Relaxed structures: Fm-3m Pt(110) on P-42m AgIn5Se8(001)

6 cells of Pt(110) on 2 of AgIn5Se8(001), with [1-10] along [010]; the film is strained by +4.4% and −1.6% in the plane and −1.3% along its normal. The learned potential PET-MAD placed the film on the substrate, for up to three pairs of terminations. DFT then relaxed up to 6 Å on each side of the interface, with the rest of the substrate held and the rest of the film rigid, and the same atoms of each slab alone.

The interface (Ag4In20Pt54Se32), relaxed in r2SCAN+rVV10:
110
Lattice="0 5.8092 0 -11.6184 0 0 0 0 48" pbc="T T F"
Ag -0.003 0.003 7.365
Se -7.252 1.457 7.503
Se -4.375 4.37 7.498
Se -1.731 1.735 7.562
Se -9.887 4.085 7.561
In -5.807 2.91 9.004
In -8.605 0.021 9.06
In -11.617 2.909 9.107
In -3.013 5.795 9.057
Se -10.284 1.287 10.736
Se -1.339 4.527 10.735
Se -4.516 1.35 10.757
Se -7.105 4.465 10.759
In -8.714 2.905 12.069
In -2.905 2.905 12.069
Se -7.115 1.306 13.376
Se -1.306 1.306 13.376
Se -10.313 4.504 13.376
Se -4.504 4.504 13.376
In -8.714 0 15.057
In -2.905 0 15.057
In -5.809 2.905 15.057
In 0 2.905 15.057
Se -10.017 1.601 16.572
Se -4.208 1.601 16.572
Se -7.41 4.208 16.572
Se -1.601 4.208 16.572
Ag -5.809 0 17.936
Ag 0 0 17.936
Se -7.41 1.601 19.299
Se -1.601 1.601 19.299
Se -10.017 4.208 19.299
Se -4.208 4.208 19.299
In -8.714 0 20.814
In -2.905 0 20.814
In -5.809 2.905 20.814
In 0 2.905 20.814
Se -10.313 1.306 22.495
Se -4.504 1.306 22.495
Se -7.115 4.504 22.495
Se -1.306 4.504 22.495
In -8.714 2.905 23.802
In -2.905 2.905 23.802
Se -7.259 1.147 24.958
Se -1.198 1.248 24.963
Se -4.64 4.32 24.972
Se -10.51 4.119 25.525
In -3.099 0.035 26.232
In -6.517 2.077 27.195
In -0.446 2.479 27.195
Se -6.976 4.593 27.321
Se -3.845 2.181 27.574
In -9.538 4.797 27.875
Se -9.295 1.648 28.136
Se -1.612 4.7 28.175
Ag -5.177 0.015 28.554
Pt -11.215 1.729 29.648
Pt -7.432 1.658 29.76
Pt -7.431 4.516 29.8
Pt -11.313 4.637 29.786
Pt -3.439 1.7 29.92
Pt -3.296 4.484 29.923
Pt -5.438 3.103 31.11
Pt -9.338 0.196 31.176
Pt -5.426 0.201 31.238
Pt -1.515 0.251 31.222
Pt -1.452 3.049 31.216
Pt -9.355 3.133 31.17
Pt -7.378 1.657 32.529
Pt -7.36 4.541 32.5
Pt -11.209 1.639 32.553
Pt -3.485 1.651 32.565
Pt -3.488 4.535 32.588
Pt -11.227 4.562 32.581
Pt -9.28 0.188 33.918
Pt -5.438 0.189 33.941
Pt -1.545 0.194 33.946
Pt -9.285 3.098 33.918
Pt -5.433 3.091 33.906
Pt -1.541 3.091 33.938
Pt -11.229 1.641 35.306
Pt -7.356 1.641 35.306
Pt -3.483 1.641 35.306
Pt -11.229 4.546 35.306
Pt -7.356 4.546 35.306
Pt -3.483 4.546 35.306
Pt -9.293 0.19 36.647
Pt -5.42 0.19 36.647
Pt -1.547 0.19 36.647
Pt -9.293 3.094 36.647
Pt -5.42 3.094 36.647
Pt -1.547 3.094 36.647
Pt -11.228 1.643 38.009
Pt -7.355 1.643 38.009
Pt -3.482 1.643 38.009
Pt -11.228 4.548 38.009
Pt -7.355 4.548 38.009
Pt -3.482 4.548 38.009
Pt -9.287 0.192 39.494
Pt -5.415 0.192 39.494
Pt -1.542 0.192 39.494
Pt -9.287 3.096 39.494
Pt -5.415 3.096 39.494
Pt -1.542 3.096 39.494
Pt -11.222 1.643 40.651
Pt -7.349 1.643 40.651
Pt -3.476 1.643 40.651
Pt -11.222 4.548 40.651
Pt -7.349 4.548 40.651
Pt -3.476 4.548 40.651

The strained slab of Fm-3m Pt(110) alone (Pt54), relaxed in r2SCAN+rVV10:
54
Lattice="0 5.8092 0 -11.6184 0 0 0 0 24" pbc="T T F"
Pt -11.23 1.637 6.684
Pt -7.358 1.637 6.684
Pt -3.485 1.637 6.684
Pt -11.23 4.542 6.684
Pt -7.358 4.542 6.684
Pt -3.485 4.542 6.684
Pt -9.294 0.184 7.806
Pt -5.421 0.184 7.806
Pt -1.549 0.184 7.806
Pt -9.294 3.089 7.806
Pt -5.421 3.089 7.806
Pt -1.549 3.089 7.806
Pt -11.231 1.635 9.326
Pt -7.359 1.635 9.326
Pt -3.486 1.635 9.326
Pt -11.231 4.54 9.326
Pt -7.359 4.54 9.326
Pt -3.486 4.54 9.326
Pt -9.295 0.182 10.625
Pt -5.423 0.182 10.625
Pt -1.55 0.182 10.625
Pt -9.295 3.087 10.625
Pt -5.423 3.087 10.625
Pt -1.55 3.087 10.625
Pt -11.232 1.635 12.009
Pt -7.359 1.635 12.009
Pt -3.487 1.635 12.009
Pt -11.232 4.54 12.009
Pt -7.359 4.54 12.009
Pt -3.487 4.54 12.009
Pt -9.296 0.183 13.35
Pt -5.423 0.183 13.35
Pt -1.55 0.183 13.35
Pt -9.296 3.088 13.35
Pt -5.423 3.088 13.35
Pt -1.55 3.088 13.35
Pt -11.231 1.637 14.713
Pt -7.358 1.637 14.713
Pt -3.485 1.637 14.713
Pt -11.231 4.541 14.713
Pt -7.358 4.541 14.713
Pt -3.485 4.541 14.713
Pt -9.291 0.185 16.198
Pt -5.418 0.185 16.198
Pt -1.545 0.185 16.198
Pt -9.291 3.09 16.198
Pt -5.418 3.09 16.198
Pt -1.545 3.09 16.198
Pt -11.225 1.637 17.355
Pt -7.352 1.637 17.355
Pt -3.479 1.637 17.355
Pt -11.225 4.541 17.355
Pt -7.352 4.541 17.355
Pt -3.479 4.541 17.355
